Relaxed structures: Au4Al with Pt on 4 of 16 Au sites and In on 1 of 4 Al sites

The cell and atoms relaxed within their starting symmetry. The learned potential PET-MAD chose the sites of any additives.

The crystal (Al3Au12InPt4), relaxed in r2SCAN:
{"group": "R3", "cell": {"a": 9.865, "c": 11.976}, "sites": [["Al", "9b", 0.1241, 0.7426, 0.5612], ["Au", "9b", 0.009, 0.4232, 0.6256], ["Au", "9b", 0.0574, 0.195, 0.7349], ["Au", "9b", 0.1644, 0.667, 0.7925], ["Au", "9b", 0.1855, 0.4707, 0.1788], ["In", "3a", 0, 0, 0.3178], ["Pt", "3a", 0, 0, 0.9286], ["Pt", "9b", 0.033, 0.5904, 0.0249]]}
